Relaxed structures: In0.375Ga0.625As/In0.1875Al0.8125As0.875Sb0.125 on In0.375Ga0.625As(001)

Each layer is strained to the substrate's lattice, and an alloy is one quasirandom cell.

Bulk In0.1875Al0.8125As0.875Sb0.125, strained in its (001) plane (13 Al, 14 As, 3 In and 2 Sb atoms), relaxed in r2SCAN+rVV10:
32
Lattice="8.2222 0 0 0 8.2222 0 0 0 11.5788" pbc="T T T"
Al 8.19 4.155 0.726
Al 4.135 4.244 0.807
Al 4.124 8.089 0.835
In 8.203 8.19 0.751
As 2.033 4.229 2.114
As 6.182 4.141 2.221
As 2.13 8.103 2.206
As 6.087 8.201 2.311
In 2.071 2.062 3.613
Al 2.053 6.16 3.645
Al 6.151 2.073 3.651
Al 6.167 6.153 3.662
As 0.002 6.184 5.017
As 4.108 6.171 5.039
As 4.191 2.046 5.146
As 8.144 2.038 5.119
Al 4.045 4.138 6.425
Al 0.061 4.153 6.403
Al 4.136 8.188 6.509
Al 8.205 8.177 6.486
As 2.05 4.231 7.828
As 2.047 8.111 7.847
Sb 6.168 4.133 7.94
As 6.187 8.184 7.946
In 1.993 2.07 9.299
Al 6.249 1.958 9.388
Al 2.066 6.162 9.373
Al 6.158 6.247 9.47
As 0.012 6.089 10.773
As 8.151 2.141 10.888
As 4.103 6.185 10.854
Sb 4.178 2.039 10.969

A superlattice of the two layers (19 Al, 46 As, 15 Ga, 14 In and 2 Sb atoms), relaxed in r2SCAN:
96
Lattice="8.2222 0 0 0 8.2222 0 0 0 34.8216" pbc="T T T"
Ga 4.127 4.163 0.681
Ga 8.203 4.162 0.66
Ga 4.125 8.158 0.656
In 8.208 8.182 0.697
As 2.053 4.196 2.03
As 6.167 4.218 2.069
As 2.173 8.128 2.137
As 6.047 8.11 2.17
In 2.1 2.087 3.58
In 6.122 2.087 3.584
Ga 2.093 6.125 3.565
Ga 6.132 6.127 3.605
As 0.01 6.162 4.922
As 4.103 6.059 5.044
As 0.001 2.046 5.092
As 4.11 2.162 5.221
In 0.003 4.148 6.602
Ga 4.109 4.152 6.618
In 0.004 8.172 6.608
In 4.109 8.181 6.614
As 2.157 4.131 8.106
As 6.066 4.132 8.103
As 2.054 8.216 8.217
As 6.169 8.216 8.213
Ga 2.09 2.094 9.534
Ga 6.133 2.094 9.535
Ga 2.089 6.142 9.53
Ga 6.135 6.142 9.53
As 0.002 6.066 10.839
As 0.003 2.169 10.879
As 4.111 6.174 10.941
As 4.109 2.05 10.986
Ga 0.005 4.147 12.342
Ga 4.108 4.141 12.327
In 0.005 8.204 12.337
Ga 4.11 8.189 12.375
As 2.074 4.194 13.724
As 6.151 4.188 13.703
As 2.145 8.134 13.843
As 6.081 8.141 13.828
Ga 6.134 6.121 15.216
In 2.101 2.091 15.286
In 6.125 2.096 15.275
Ga 2.096 6.123 15.257
As 8.203 6.054 16.581
As 4.142 6.133 16.706
As 8.22 2.162 16.803
As 4.118 2.065 16.934
In 8.185 8.158 18.146
Al 4.131 4.156 18.211
Al 8.203 4.167 18.177
Al 4.144 8.161 18.165
As 2.05 4.233 19.539
As 6.172 4.126 19.631
As 2.15 8.095 19.559
As 6.069 8.212 19.696
In 2.067 2.043 21.001
Al 2.077 6.175 21.039
Al 6.148 6.156 21.046
Al 6.153 2.068 21.06
As 0.001 6.191 22.39
As 4.186 2.042 22.546
As 8.147 2.034 22.521
As 4.113 6.176 22.451
Al 4.043 4.137 23.829
Al 0.06 4.16 23.791
Al 4.136 8.191 23.916
Al 8.202 8.172 23.879
As 2.044 4.234 25.228
As 2.041 8.109 25.244
Sb 6.171 4.135 25.344
As 6.19 8.183 25.344
In 1.989 2.068 26.698
Al 6.251 1.953 26.788
Al 2.06 6.168 26.774
Al 6.158 6.255 26.875
As 0.011 6.1 28.186
As 8.15 2.134 28.294
As 4.098 6.202 28.255
Sb 4.176 2.024 28.365
Al 8.183 4.152 29.699
Al 4.132 4.244 29.753
Al 4.111 8.091 29.844
In 8.211 8.195 29.762
As 2.043 4.223 31.061
As 6.16 4.142 31.175
As 2.128 8.116 31.251
As 6.084 8.204 31.317
In 2.09 2.112 32.634
Al 6.129 2.098 32.632
Al 2.059 6.114 32.625
Al 6.157 6.133 32.639
As 0.001 6.078 33.963
As 4.107 6.136 34.024
As 8.121 2.152 34.072
As 4.209 2.071 34.178
